Relaxed surfaces of MgCo2O4 (Fd-3m)

Miller indices refer to the conventional cell with roughly a = 8.1 Å. A slab's termination, or an adsorbate's site, needn't be the most stable one. Unless it was free, the lattice is the bulk crystal's, which may come from another functional.

A (100) slab (24 Co, 12 Mg and 48 O atoms), relaxed in r2SCAN+U with the first 30 atoms held:
84
Lattice="5.7192 0 0 0 11.4383 0 0 0 26.4522" pbc="T T F"
Mg 2.86 4.289 11.204
Mg 2.86 10.009 11.204
O 1.273 1.43 12.104
O 4.446 1.43 12.104
O 1.273 7.149 12.104
O 4.446 7.149 12.104
Co 0 0 12.215
Co 0 2.86 12.215
Co 0 5.719 12.215
Co 0 8.579 12.215
O 1.273 4.289 12.326
O 4.446 4.289 12.326
O 1.273 10.009 12.326
O 4.446 10.009 12.326
Mg 2.86 1.43 13.226
Mg 2.86 7.149 13.226
O 0 3.017 14.126
O 0 5.562 14.126
O 0 8.736 14.126
O 0 11.281 14.126
Co 1.43 4.289 14.237
Co 4.289 4.289 14.237
Co 1.43 10.009 14.237
Co 4.289 10.009 14.237
O 2.86 3.017 14.348
O 2.86 5.562 14.348
O 2.86 8.736 14.348
O 2.86 11.281 14.348
Mg 0 1.43 15.248
Mg 0 7.149 15.248
O 1.682 4.289 8.129
O 4.037 4.289 8.128
O 1.519 10.009 8.052
O 4.201 10.009 8.052
O 1.569 1.336 8.285
O 4.15 1.336 8.285
Co 2.86 2.875 8.26
Co 2.86 5.703 8.26
O 1.569 7.243 8.285
O 4.15 7.243 8.285
Mg 0 8.593 8.298
Co 2.86 8.627 8.285
Mg 0 11.424 8.298
Co 2.86 11.39 8.285
Mg 0 4.289 9.062
O 2.859 0.172 10.11
O 2.86 2.691 10.085
O 2.86 5.888 10.085
O 2.86 8.407 10.11
Co 1.421 1.44 10.209
Co 4.298 1.44 10.209
Co 1.421 7.139 10.209
Co 4.298 7.139 10.209
O 0 0.185 10.294
O 0 2.718 10.3
O 0 5.86 10.3
O 0 8.394 10.294
O 4.051 10.009 16.092
O 1.612 4.289 16.173
O 4.176 4.289 16.154
Co 2.836 8.587 16.249
O 1.52 10.009 16.213
Co 2.836 11.43 16.249
Co 2.896 2.867 16.275
Co 2.896 5.712 16.275
O 1.619 1.426 16.359
O 4.141 1.365 16.355
O 1.619 7.153 16.359
O 4.141 7.214 16.355
Mg 5.444 10.009 17.285
Mg 0.019 4.289 17.437
O 2.908 0.094 18.188
Co 1.494 1.422 18.19
Co 4.38 1.373 18.187
O 2.961 2.618 18.154
O 2.961 5.961 18.154
Co 1.494 7.157 18.19
Co 4.38 7.206 18.187
O 2.908 8.485 18.188
O 0.049 2.562 18.307
O 0.049 6.017 18.307
O 0.197 0.054 18.425
O 0.197 8.525 18.425
Mg 1.773 10.009 18.645

A (100) slab (24 Co, 12 Mg and 48 O atoms), relaxed in r2SCAN+U:
84
Lattice="8.0881 0 0 0 8.0881 0 0 0 26.4522" pbc="T T F"
O 2.072 0.104 8.049
O 8.018 6.05 8.05
O 3.849 1.881 8.089
O 6.241 4.273 8.088
Co 4.017 0.061 8.248
Co 2.029 2.05 8.247
Co 8.061 4.106 8.248
Co 6.072 6.093 8.247
Mg 8.075 0.047 8.275
O 0.107 2.143 8.262
O 1.895 4.012 8.263
Mg 2.014 6.108 8.277
O 4.11 6.227 8.263
O 5.979 8.015 8.262
Mg 5.047 3.075 9.009
O 1.877 2.173 10.072
O 0.13 3.979 10.073
O 5.951 6.246 10.072
O 4.144 7.994 10.073
Co 6.044 0.071 10.187
Co 8.053 2.08 10.187
Co 2.042 4.072 10.188
Co 4.051 6.082 10.188
O 7.933 0.191 10.257
O 6.143 1.982 10.283
O 3.954 4.17 10.283
O 2.163 5.961 10.259
Mg 3.01 1.038 11.166
Mg 7.089 5.117 11.166
O 6.166 0.166 12.088
O 7.961 1.961 12.088
O 2.142 4.19 12.089
O 3.937 5.985 12.089
Co 8.082 0.045 12.175
Co 6.051 2.076 12.194
Co 4.051 4.076 12.194
Co 2.021 6.106 12.176
O 4.142 2.166 12.311
O 5.962 3.986 12.311
O 0.112 6.224 12.297
O 1.903 8.015 12.296
Mg 1.008 3.074 13.2
Mg 5.053 7.118 13.199
O 5.949 2.18 14.102
O 4.159 3.971 14.103
O 1.92 6.21 14.089
O 0.1 8.03 14.088
Co 2.01 0.032 14.205
Co 4.041 2.062 14.223
Co 6.068 4.089 14.224
Co 0.01 6.12 14.205
O 3.92 0.146 14.31
O 2.125 1.941 14.31
O 7.984 4.21 14.311
O 6.189 6.005 14.311
Mg 7.061 1.073 15.233
Mg 3.051 5.083 15.233
O 2.108 0.126 16.116
O 3.898 1.917 16.14
O 6.216 4.235 16.142
O 8.007 6.026 16.116
Co 4.019 0.028 16.211
Co 2.01 2.038 16.211
Co 0.017 4.115 16.212
Co 6.096 6.124 16.212
O 0.111 2.202 16.327
O 1.917 3.95 16.326
O 4.184 6.217 16.327
O 5.932 8.024 16.326
Mg 1.014 7.119 17.39
Mg 4.047 2.064 18.122
O 1.952 2.183 18.136
O 0.082 3.971 18.137
Mg 6.074 4.091 18.124
O 5.954 6.187 18.137
O 4.166 8.056 18.136
Co 6.088 0.061 18.151
Co 8.077 2.049 18.153
Co 2.045 4.105 18.151
Co 4.032 6.094 18.152
O 7.908 0.229 18.311
O 6.132 2.006 18.349
O 3.989 4.148 18.35
O 2.212 5.925 18.31

A (100) slab (12 Co, 6 Mg and 24 O atoms), relaxed in r2SCAN+U with the first 14 atoms held:
42
Lattice="5.7192 0 0 0 5.7192 0 0 0 25.5523" pbc="T T F"
Mg 1.43 2.86 11.204
O 4.289 1.273 12.104
O 4.289 4.446 12.104
Co 0 0 12.215
Co 2.86 0 12.215
O 1.43 1.273 12.326
O 1.43 4.446 12.326
Mg 4.289 2.86 13.226
O 0.157 0 14.126
O 2.702 0 14.126
Co 1.43 1.43 14.237
Co 1.43 4.289 14.237
O 0.157 2.86 14.348
O 2.702 2.86 14.348
Mg 5.248 0 7.933
O 1.175 1.541 8.003
O 1.175 4.178 8.003
O 4.14 1.572 8.24
Co 2.657 2.86 8.183
Co 5.572 2.86 8.222
O 4.14 4.147 8.24
Mg 1.689 0 9.114
O 5.577 0 10.135
O 2.999 2.86 10.127
O 5.514 2.86 10.068
Co 4.268 1.438 10.202
Co 4.268 4.281 10.202
O 3.063 0 10.339
Mg 4.283 0 15.299
O 1.43 1.566 16.137
O 1.43 4.153 16.137
O 4.29 1.612 16.345
Co 0.016 2.86 16.274
Co 2.845 2.86 16.274
O 4.29 4.108 16.345
Mg 1.43 0 17.423
O 3.064 2.86 18.135
O 5.516 2.86 18.136
Co 4.29 1.42 18.173
Co 4.29 4.299 18.173
O 3.112 0 18.299
O 5.468 0 18.3

A (311) slab (20 Co, 10 Mg and 40 O atoms), relaxed in r2SCAN+U with the first 26 atoms held:
70
Lattice="5.7192 0 0 -2.8596 9.4842 0 0 0 26.0041" pbc="T T F"
O 4.289 3.69 10.952
O 0.157 8.575 11.019
O 2.702 8.575 11.019
Co 4.289 0.431 11.528
O -0.157 1.772 12.037
O 3.017 1.772 12.037
O 1.43 6.656 12.104
O -1.43 6.561 12.305
Mg 1.43 4.742 12.443
Co 4.289 3.018 12.747
Co 0 7.76 12.747
Co 2.86 7.76 12.747
Mg 1.43 1.293 13.052
O 1.43 8.958 13.19
O -1.43 8.864 13.391
O -0.157 4.264 13.458
O 3.017 4.264 13.458
Co -1.43 5.604 13.967
O 4.289 2.345 14.543
O -0.157 6.945 14.476
O 3.017 6.945 14.476
O 1.43 2.25 14.744
Mg 4.289 0.431 14.881
Co 0 3.449 15.186
Co 2.86 3.449 15.186
Co -1.43 8.191 15.186
O 0.002 1.512 7.178
O 2.858 1.512 7.178
O -1.43 5.611 7.418
Mg 4.289 3.613 7.507
O 1.43 5.616 7.489
Co 1.43 2.176 7.896
Co -0.029 6.739 7.942
Co 2.889 6.739 7.942
Mg 4.289 0.461 8.028
O -1.43 7.915 8.303
O 1.43 7.991 8.453
O 0.165 3.46 8.663
O 2.695 3.46 8.663
Co 1.43 4.745 9.142
O 1.43 1.477 9.625
O 0.184 6.098 9.648
O 2.676 6.098 9.648
O 4.289 1.368 9.857
Mg -1.43 8.989 9.883
Co -0.001 2.577 10.313
Co 2.861 2.577 10.313
Co 1.43 7.353 10.294
Mg -1.43 5.598 10.568
O 1.43 3.742 10.814
Mg 1.43 6.483 15.474
O 4.289 4.646 15.648
O 1.43 4.548 15.838
O -2.695 9.443 15.893
O -0.165 9.443 15.893
Co 1.43 1.292 16.416
O 0.15 2.628 16.927
O 2.71 2.628 16.927
O -1.43 7.525 17.035
O 1.43 7.494 17.177
Mg -1.43 5.58 17.386
Co 1.43 3.878 17.56
Co -0.006 8.709 17.606
Co 2.866 8.709 17.606
Mg 4.289 2.057 17.85
O 1.43 0.363 18.065
O 4.289 0.23 18.258
O 0.187 5.017 18.346
O 2.672 5.017 18.346
Co 1.43 6.312 18.535

A (311) slab (20 Co, 10 Mg and 40 O atoms), relaxed in r2SCAN+U with the first 26 atoms held:
70
Lattice="5.7192 0 0 -2.8596 9.4842 0 0 0 26.0041" pbc="T T F"
O 4.289 3.69 10.952
O 0.157 8.575 11.019
O 2.702 8.575 11.019
Co 4.289 0.431 11.528
O -0.157 1.772 12.037
O 3.017 1.772 12.037
O 1.43 6.656 12.104
O -1.43 6.561 12.305
Mg 1.43 4.742 12.443
Co 4.289 3.018 12.747
Co 0 7.76 12.747
Co 2.86 7.76 12.747
Mg 1.43 1.293 13.052
O 1.43 8.958 13.19
O -1.43 8.864 13.391
O -0.157 4.264 13.458
O 3.017 4.264 13.458
Co -1.43 5.604 13.967
O 4.289 2.345 14.543
O -0.157 6.945 14.476
O 3.017 6.945 14.476
O 1.43 2.25 14.744
Mg 4.289 0.431 14.881
Co 0 3.449 15.186
Co 2.86 3.449 15.186
Co -1.43 8.191 15.186
O -0.001 1.518 7.177
O 2.86 1.518 7.177
O -1.43 5.605 7.424
Mg 4.289 3.597 7.506
O 1.43 5.617 7.49
Co 1.43 2.179 7.897
Co -0.03 6.737 7.943
Co 2.889 6.737 7.943
Mg 4.289 0.463 8.026
O -1.43 7.911 8.305
O 1.43 7.99 8.451
O 0.165 3.461 8.665
O 2.695 3.461 8.665
Co 1.43 4.745 9.144
O 1.43 1.477 9.626
O 0.184 6.098 9.649
O 2.676 6.098 9.649
O 4.289 1.368 9.856
Mg -1.43 8.99 9.884
Co -0.001 2.578 10.314
Co 2.861 2.578 10.314
Co 1.43 7.353 10.295
Mg -1.43 5.598 10.569
O 1.43 3.743 10.814
Mg 1.43 6.479 15.464
O 4.289 4.644 15.638
O 1.43 4.549 15.833
O -2.699 9.447 15.897
O -0.16 9.447 15.897
Co 1.43 1.292 16.427
O 0.151 2.638 16.947
O 2.709 2.638 16.947
O -1.43 7.528 17.006
O 1.43 7.466 17.171
Mg -1.43 5.603 17.351
Co 1.43 3.924 17.562
Co -0.01 8.68 17.616
Co 2.869 8.68 17.616
Mg 4.289 1.981 17.825
O 1.43 0.346 18.071
O 4.289 0.157 18.322
O 0.178 5.089 18.301
O 2.682 5.089 18.301
Co 1.43 6.373 18.573

A (210) slab (24 Co, 12 Mg and 48 O atoms), relaxed in r2SCAN+U with the first 34 atoms held:
84
Lattice="8.0881 0 0 -4.0441 9.0428 0 0 0 25.3701" pbc="T T F"
O 3.933 3.567 10.777
Co 2.022 3.617 10.926
Co 0 8.139 10.926
O 1.911 8.288 10.876
O -1.911 7.989 10.976
O 0.111 3.667 11.075
Mg 3.033 6.782 11.378
O 4.155 0.855 11.681
Co 6.066 0.904 11.83
Co 0 5.426 11.83
O -1.911 5.575 11.781
O 1.911 5.277 11.88
O -0.111 0.954 11.98
Mg 5.055 4.069 12.283
O -0.111 7.185 12.586
Co 0 2.713 12.735
O 1.911 2.862 12.685
Co -2.022 7.234 12.735
O 6.177 2.564 12.784
O 4.155 7.284 12.884
Mg 3.033 1.356 13.187
O 0.111 4.472 13.49
Co 0 0 13.639
O 6.177 0.149 13.589
Co 2.022 4.521 13.639
O -2.133 8.894 13.689
O 3.933 4.571 13.788
Mg 1.011 7.686 14.091
O -0.111 1.759 14.394
Co 6.066 1.809 14.543
Co 4.044 6.33 14.543
O -2.133 6.479 14.494
O 2.133 6.181 14.593
O 4.155 1.858 14.692
O -0.374 6.367 7.115
O 2.084 0.932 7.357
O 4.172 5.52 7.486
Co -2.014 5.712 7.465
Co 0.313 0.865 7.569
Mg -0.813 8.338 7.694
O 0.22 2.574 8.065
O 2.14 7.459 8.174
Co 2.122 2.627 8.27
Co 3.945 7.196 8.31
O 3.972 2.765 8.373
O -2.275 7.22 8.383
Mg 0.986 5.919 8.47
O -2.108 4.718 9.019
O 3.892 8.988 9.027
O 2.115 4.359 9.107
Co 4.044 4.506 9.09
O 4.171 0.037 9.247
Co 2.005 9.015 9.163
Mg -0.982 3.157 9.502
O 4.158 6.269 9.912
Co 4.069 1.818 10.008
O 2.16 1.964 9.979
O 5.967 1.671 10.064
Co -2.026 6.348 10.062
O -0.104 6.375 10.147
Mg 1.035 0.462 10.506
Mg -0.988 4.974 15.017
O 4.14 8.094 15.314
O 2.108 3.782 15.431
Co 4.031 3.611 15.473
Co -2.041 8.131 15.483
O 5.975 3.435 15.554
O -0.152 8.195 15.576
Mg 0.961 2.237 16.083
O 5.777 0.962 16.215
O 3.962 5.38 16.222
O 2.132 0.744 16.336
Co 3.92 0.961 16.26
Co 2.06 5.529 16.294
O 0.236 5.537 16.419
Mg 3.121 8.835 16.854
O 4.098 2.629 17.061
O -1.793 7.2 17.148
Co 0.057 7.182 17.065
Co 6.05 2.579 17.224
O 1.945 7.188 17.182
O -0.403 1.802 17.392
Mg 5.373 5.578 17.554
O 6.095 3.982 18.244

A (211) slab (28 Co, 14 Mg and 56 O atoms), relaxed in r2SCAN+U with the first 34 atoms held:
98
Lattice="5.7192 0 0 0 14.0091 0 0 0 25.8769" pbc="T T F"
O 3.017 1.232 11.197
O 5.562 1.232 11.197
Co 0 11.674 11.287
Co 2.86 11.674 11.287
O 0.157 8.108 11.378
O 2.702 8.108 11.378
O 4.289 12.777 11.932
Mg 1.43 0.584 12.113
Co 4.289 2.335 12.113
Mg 1.43 4.086 12.113
O 1.43 6.03 12.113
Co 1.43 9.339 12.113
O 1.43 12.649 12.113
O 4.289 5.901 12.294
O 0.157 10.571 12.848
O 2.702 10.571 12.848
Co 0 7.005 12.938
Co 2.86 7.005 12.938
O 3.017 3.438 13.029
O 5.562 3.438 13.029
O 1.43 8.108 13.583
O 4.289 1.36 13.764
Co 4.289 4.67 13.764
O 4.289 7.98 13.764
Mg 4.289 9.923 13.764
Co 1.43 11.674 13.764
Mg 4.289 13.425 13.764
O 1.43 1.232 13.945
O 3.017 5.901 14.499
O 5.562 5.901 14.499
Co 0 2.335 14.589
Co 2.86 2.335 14.589
O 0.157 12.777 14.68
O 2.702 12.777 14.68
O 4.289 6.039 7.199
Mg 4.289 4.197 7.324
Co 1.43 2.252 7.384
O 1.43 5.856 7.351
O 0.14 3.373 8.011
O 2.72 3.373 8.011
Co 2.878 6.905 8.048
Co 5.7 6.905 8.048
O 0.042 11.107 8.006
O 2.818 11.107 8.006
Mg 1.43 12.532 8.628
O 4.289 7.955 8.658
Mg 1.43 9.897 8.662
O 1.43 1.242 8.808
Co 1.43 4.639 8.791
O 1.43 7.947 8.791
Co 4.289 11.709 8.854
O 4.289 1.209 8.998
O 0.178 5.846 9.547
O 2.682 5.846 9.547
Co 2.88 2.262 9.641
Co 5.698 2.262 9.641
O 3.004 12.834 9.787
O 5.574 12.834 9.787
O 1.43 3.396 10.272
O 4.289 3.293 10.433
Mg 4.289 8.77 10.39
O 4.289 10.724 10.432
Co 4.289 0.005 10.466
Mg 4.289 5.25 10.485
Co 1.43 7.005 10.471
O 1.43 10.555 10.616
O 4.289 3.445 15.24
O 1.43 3.317 15.421
Mg 1.43 5.291 15.401
Co 4.289 6.99 15.419
Mg 1.43 8.803 15.425
O 1.43 10.707 15.383
Co 1.43 13.96 15.438
O 4.289 10.539 15.586
O 0.155 1.255 16.175
O 2.705 1.255 16.175
O 3.008 8.05 16.321
O 5.57 8.05 16.321
Co 2.861 11.661 16.273
Co 5.718 11.661 16.273
Mg 4.289 0.454 16.895
O 4.289 12.637 16.941
O 1.43 12.773 16.885
Co 1.43 2.361 16.994
Mg 4.289 4.063 17.091
O 4.289 6.02 17.126
Co 4.289 9.374 17.076
O 1.43 5.926 17.27
O 2.945 10.456 17.684
O 5.634 10.456 17.684
Co 2.874 7.092 17.891
Co 5.705 7.092 17.891
O 0.188 3.396 17.961
O 2.672 3.396 17.961
Co 1.43 4.576 18.424
O 4.289 8.1 18.536
Mg 1.43 9.822 18.561
O 1.43 7.907 18.742

A (311) slab (40 Co, 20 Mg and 80 O atoms), relaxed in r2SCAN+U:
140
Lattice="9.9059 0 0 3.302 10.9514 0 0 0 26.5133" pbc="T T F"
Co 5.884 5.687 7.451
O 6.774 1.118 7.611
O 9.164 8.99 7.591
O 6.667 4.159 7.736
O 7.381 6.528 7.727
O 2.564 6.724 7.828
O 0.842 1.212 7.917
O 1.669 3.993 7.927
Mg 8.781 1.634 8.014
Mg 10.552 7.468 7.988
O 3.336 9.435 8.06
Co 2.31 2.25 8.428
Co 3.131 5.015 8.377
Co 4.007 7.772 8.422
Mg 5.791 2.519 8.513
Co 8.206 4.994 8.455
Mg 7.592 8.364 8.522
Co 10.184 10.359 8.456
Co 4.844 10.526 8.472
O 3.074 0.592 8.805
O 4.778 6.011 8.778
O 3.914 3.28 8.901
O 5.641 8.779 8.932
O 9.032 3.402 9.032
O 9.775 5.876 9.026
O 8.336 0.286 9.312
O 10.912 8.811 9.311
Co 10.682 4.254 9.559
Co 12.47 9.668 9.78
O 1.715 2.681 10.108
O 2.467 5.056 10.088
O 9.312 10.62 10.123
O 7.6 5.181 10.166
O 3.524 8.036 10.171
O 4.225 10.497 10.196
O 6.67 2.442 10.349
Mg 4.112 0.252 10.402
O 8.351 7.957 10.37
Mg 5.75 5.734 10.491
Co 3.305 3.485 10.775
Co 8.226 3.477 10.798
Co 9.072 6.241 10.805
Co 5.052 8.931 10.822
Co 7.441 0.735 10.871
Co 9.931 8.949 10.879
Mg 0.804 1.26 11.084
Mg 2.464 6.718 11.128
O 9.787 4.515 11.24
O 11.465 9.98 11.411
O 8.888 1.823 11.473
O 4.118 1.9 11.498
O 4.847 4.356 11.505
O 10.546 7.245 11.485
O 6.578 9.824 11.543
O 5.821 7.347 11.551
Co 5.763 2.746 12.012
Co 7.453 8.201 12.049
O 7.411 3.59 12.523
O 8.357 6.586 12.545
O 6.661 1.173 12.557
O 2.657 3.694 12.57
O 9.07 9.018 12.577
O 4.354 9.126 12.594
O 1.724 0.973 12.792
O 3.402 6.442 12.823
Mg 10.721 4.235 12.931
Mg 12.444 9.691 13.031
Co 3.28 2.002 13.236
Co 8.244 2.017 13.247
Co 4.127 4.729 13.257
Co 9.917 7.441 13.266
Co 4.975 7.456 13.278
Co 5.778 10.205 13.257
Mg 9.019 10.718 13.482
Mg 7.44 5.223 13.583
O 4.852 3.016 13.69
O 6.531 8.485 13.722
O 3.901 0.332 13.92
O 9.091 0.44 13.936
O 5.598 5.764 13.944
O 9.804 2.872 13.969
O 10.75 5.868 13.99
O 11.5 8.285 13.957
Co 0.802 1.257 14.464
Co 2.492 6.712 14.502
O 2.434 2.111 14.962
O 7.615 2.213 15.028
O 3.408 5.102 15.008
O 4.137 7.558 15.016
O 9.273 7.635 15.04
O 4.979 10.585 14.97
O 9.998 10.429 15.102
O 8.374 4.943 15.273
Mg 5.791 2.74 15.386
Mg 7.451 8.199 15.43
Co 8.23 0.509 15.634
Co 10.72 8.723 15.642
Co 3.203 0.527 15.692
Co 9.089 3.217 15.708
Co 4.95 5.973 15.738
Co 9.935 5.981 15.716
Mg 2.505 3.724 16.022
O 9.81 1.501 16.144
Mg 4.143 9.206 16.111
O 11.491 7.016 16.165
O 4.731 1.422 16.343
O 10.561 4.277 16.347
O 7.332 9.912 16.317
O 5.788 4.402 16.426
O 6.54 6.777 16.406
O 12.151 9.789 16.39
Co 8.993 10.742 16.733
Co 7.478 5.204 16.954
O 7.249 0.647 17.202
O 9.825 9.172 17.201
O 8.386 3.582 17.487
O 9.129 6.056 17.481
O 2.614 0.679 17.581
O 4.341 6.178 17.613
O 3.477 3.447 17.735
O 5.181 8.866 17.708
Mg 0.663 1.094 17.992
Mg 2.464 6.939 18
Co 6.713 9.884 18.041
Co 4.248 1.686 18.091
Co 5.124 4.443 18.136
Co 9.955 4.464 18.058
Co 5.945 7.208 18.085
Co 11.279 10.051 18.057
O 4.919 0.023 18.454
Mg 7.609 1.99 18.526
Mg 9.38 7.824 18.499
O 6.586 5.465 18.586
O 7.413 8.246 18.596
O 5.691 2.734 18.686
O 10.78 2.93 18.786
O 11.493 5.299 18.777
O 8.997 0.468 18.922
O 11.386 8.34 18.902
Co 2.371 3.771 19.062
